Relaxed point defects in BaGeCu2Se4 (P3121)

Each is one defect in a periodic cell, named by the atoms that it adds and removes. Nearby atoms may have rearranged, and its site needn't be the most stable one. Unless it was free, the lattice is the bulk crystal's, which may come from another functional.

As in place of one Se atom (AsBa9Cu18Ge9Se35, charge +1), relaxed in r2SCAN:
72
Lattice="9.8016 5.659 0 0 11.3179 0 0 0 16.246" pbc="T T T"
Ba 4.725 8.156 -0.001
Se 1.454 8.287 0.829
Se 7.997 8.307 0.843
Se 4.769 13.944 0.824
Cu 0.799 5.988 1.397
Cu 3.974 11.751 1.447
Cu 7.216 6.089 1.461
Se 8.412 11.899 2.643
Ge 4.127 3.975 2.708
Se 5.097 6.211 2.653
Ge 0.932 9.683 2.719
Ge 7.472 9.708 2.712
Se 1.865 11.934 2.666
As 1.788 4.388 2.786
Se 5.106 10.019 2.758
Se 8.376 15.679 2.756
Cu 0.945 2.492 3.948
Cu 4.213 8.077 3.968
Cu 7.48 13.737 3.969
Se 1.895 8.549 4.572
Se 8.408 8.558 4.581
Se 5.165 14.174 4.561
Ba 6.881 5.655 5.406
Ba 3.657 11.328 5.427
Ba 0.352 5.672 5.453
Se 1.857 2.754 6.246
Se 5.139 8.433 6.244
Se 8.411 14.095 6.248
Cu 4.169 3.216 6.817
Cu 0.916 8.891 6.846
Cu 7.439 8.88 6.856
Ge 0.936 1.61 8.139
Se 1.84 6.981 8.091
Se 8.37 6.968 8.08
Ge 4.209 7.278 8.128
Se 5.102 12.645 8.087
Ge 7.47 12.949 8.135
Se 5.109 5.069 8.156
Se 1.86 10.73 8.169
Se 8.366 10.737 8.183
Cu 0.7 5.221 9.384
Cu 7.229 5.223 9.385
Cu 3.983 10.888 9.394
Se 1.466 3.006 10.008
Se 4.738 8.666 10.002
Se 8.009 14.335 10.005
Ba 4.718 3.15 10.831
Ba 1.45 8.814 10.831
Ba 7.986 8.798 10.835
Se 6.45 5.89 11.675
Se 3.177 11.545 11.677
Se 9.715 11.549 11.668
Cu 1.645 2.024 12.28
Cu 4.902 7.675 12.274
Cu 8.166 13.333 12.271
Se 2.866 3.783 13.483
Ge 1.384 5.656 13.522
Ge 7.923 5.65 13.531
Se 6.12 9.433 13.487
Ge 4.64 11.308 13.536
Se 9.393 15.086 13.479
Se 2.832 7.554 13.582
Se 9.371 7.553 13.587
Se 6.097 13.204 13.582
Cu 4.93 3.647 14.808
Cu 1.645 9.306 14.81
Cu 8.172 9.301 14.822
Se 6.482 5.415 15.419
Se 3.192 11.054 15.432
Se 9.715 11.087 15.409
Ba 1.487 2.523 16.217
Ba 7.98 13.843 16.238

As in place of one Se atom (AsBa9Cu18Ge9Se35, atomic moments summing to 0.7 μB), relaxed in r2SCAN:
72
Lattice="9.8016 5.659 0 0 11.3179 0 0 0 16.246" pbc="T T T"
Ba 4.731 8.166 0.014
Ba 7.99 13.85 0.006
Se 1.459 8.297 0.835
Se 8.009 8.31 0.845
Se 4.763 13.954 0.839
Cu 0.808 5.995 1.408
Cu 7.246 6.084 1.458
Cu 3.983 11.748 1.453
Se 8.413 11.89 2.648
Ge 4.145 4.008 2.714
Se 5.128 6.214 2.656
Ge 0.942 9.684 2.723
Ge 7.479 9.702 2.713
Se 1.863 11.911 2.662
As 1.794 4.376 2.779
Se 5.111 10.01 2.761
Se 8.382 15.669 2.764
Cu 0.951 2.492 3.939
Cu 4.215 8.066 3.972
Cu 7.478 13.724 3.968
Se 1.892 8.53 4.575
Se 8.402 8.538 4.577
Se 5.164 14.17 4.557
Ba 6.88 5.65 5.398
Ba 0.34 5.663 5.444
Ba 3.653 11.322 5.411
Se 1.863 2.759 6.248
Se 5.138 8.429 6.249
Se 8.41 14.094 6.247
Cu 4.178 3.205 6.814
Cu 0.911 8.876 6.85
Cu 7.441 8.87 6.853
Ge 0.94 1.613 8.13
Se 1.84 6.972 8.093
Se 8.373 6.965 8.083
Ge 4.209 7.274 8.127
Se 5.104 12.637 8.089
Ge 7.472 12.943 8.126
Se 5.112 5.066 8.158
Se 1.86 10.727 8.165
Se 8.371 10.73 8.181
Cu 0.7 5.221 9.39
Cu 7.229 5.225 9.389
Cu 3.979 10.885 9.396
Se 1.474 3.007 10.004
Se 4.743 8.665 10
Se 8.009 14.331 10
Ba 4.721 3.148 10.83
Ba 1.456 8.809 10.832
Ba 7.991 8.796 10.835
Se 6.453 5.886 11.675
Se 3.184 11.542 11.676
Se 9.715 11.545 11.67
Cu 1.65 2.022 12.274
Cu 4.911 7.675 12.27
Cu 8.171 13.335 12.268
Se 2.87 3.779 13.482
Ge 1.395 5.657 13.521
Ge 7.928 5.651 13.534
Se 6.128 9.427 13.49
Ge 4.653 11.306 13.539
Se 9.398 15.086 13.482
Se 9.379 7.548 13.582
Se 2.842 7.55 13.576
Se 6.103 13.202 13.578
Cu 4.935 3.637 14.819
Cu 1.663 9.304 14.804
Cu 8.193 9.297 14.816
Se 6.482 5.416 15.415
Se 3.202 11.064 15.421
Se 9.728 11.09 15.399
Ba 1.488 2.521 16.218
